Relaxed surfaces of TiAl3Ru4 (Im-3m)

Miller indices refer to the conventional cell with roughly a = 6.0 Å. A slab's termination, or an adsorbate's site, needn't be the most stable one. Unless it was free, the lattice is the bulk crystal's, which may come from another functional.

A (110) slab (6 Al, 8 Ru and 2 Ti atoms), relaxed in RPBE with the first 8 atoms held:
16
Lattice="5.2666 0 0 -1.7555 4.9654 0 0 0 21.1502" pbc="T T F"
Ru 0.864 1.221 6.129
Al 3.489 1.257 6.133
Al 0.022 3.708 6.133
Ru 2.647 3.744 6.129
Al 0 0 8.25
Ru 2.633 0 8.25
Ru -0.878 2.483 8.25
Ti 1.756 2.483 8.25
Ru 0.876 1.239 10.41
Al 3.505 1.245 10.382
Al 0.006 3.72 10.382
Ru 2.635 3.726 10.41
Ti 0 0 12.454
Ru 2.633 0 12.52
Ru -0.878 2.483 12.52
Al 1.756 2.483 12.581

A (110) slab (6 Al, 8 Ru and 2 Ti atoms), relaxed in RPBE with the first 8 atoms held:
16
Lattice="5.2666 0 0 -1.7555 4.9654 0 0 0 21.1502" pbc="T T F"
Ru 2.633 0 6.122
Ru -0.878 2.483 6.122
Al 1.756 2.483 6.072
Ti 0 0 6.194
Ru 0.878 1.241 8.25
Al 3.511 1.241 8.25
Al 0 3.724 8.25
Ru 2.633 3.724 8.25
Al 0 0 10.401
Ru 2.633 0 10.361
Ru -0.878 2.483 10.361
Ti 1.756 2.483 10.498
Ru 0.86 1.216 12.527
Al 3.493 1.254 12.505
Al 0.018 3.711 12.505
Ru 2.651 3.749 12.527

A (110) slab with H added as an adsorbate (6 Al, 1 H, 8 Ru and 2 Ti atoms), relaxed in RPBE with the first 8 atoms held:
17
Lattice="5.2666 0 0 -1.7555 4.9654 0 0 0 21.1502" pbc="T T F"
Ru 0.864 1.221 6.129
Al 3.489 1.257 6.133
Al 0.022 3.708 6.133
Ru 2.647 3.744 6.129
Al 0 0 8.25
Ru 2.633 0 8.25
Ru -0.878 2.483 8.25
Ti 1.756 2.483 8.25
Ru 0.882 1.234 10.407
Al 3.512 1.241 10.367
Al 0.011 3.716 10.4
Ru 2.642 3.723 10.407
Ru 2.65 0.023 12.546
Ti 5.213 0.038 12.46
Ru 4.373 2.46 12.546
Al 1.753 2.484 12.552
H -0.263 3.91 13.496

A (110) slab with H added as an adsorbate (6 Al, 1 H, 8 Ru and 2 Ti atoms), relaxed in RPBE with the first 8 atoms held:
17
Lattice="5.2666 0 0 -1.7555 4.9654 0 0 0 21.1502" pbc="T T F"
Ru 2.633 0 6.122
Ru -0.878 2.483 6.122
Al 1.756 2.483 6.072
Ti 0 0 6.194
Ru 0.878 1.241 8.25
Al 3.511 1.241 8.25
Al 0 3.724 8.25
Ru 2.633 3.724 8.25
Ru 2.633 0.001 10.361
Al 5.261 0.004 10.397
Ru 4.388 2.483 10.361
Ti 1.756 2.482 10.474
Al 3.497 1.251 12.489
Al -0.014 3.734 12.469
Ru 0.861 1.228 12.57
Ru 2.64 3.744 12.57
H 1.428 2.714 13.478

A (110) slab with H added as an adsorbate (6 Al, 1 H, 8 Ru and 2 Ti atoms), relaxed in RPBE with the first 8 atoms held:
17
Lattice="5.2666 0 0 -1.7555 4.9654 0 0 0 21.1502" pbc="T T F"
Ru 0.864 1.221 6.129
Al 3.489 1.257 6.133
Al 0.022 3.708 6.133
Ru 2.647 3.744 6.129
Al 0 0 8.25
Ru 2.633 0 8.25
Ru -0.878 2.483 8.25
Ti 1.756 2.483 8.25
Ru 0.881 1.249 10.432
Al 3.521 1.245 10.366
Al -0.01 3.721 10.366
Ru 2.631 3.716 10.432
Ti 0 0 12.515
Ru 2.633 0 12.548
Ru -0.878 2.483 12.478
Al 1.756 2.483 12.64
H 2.633 0 14.186
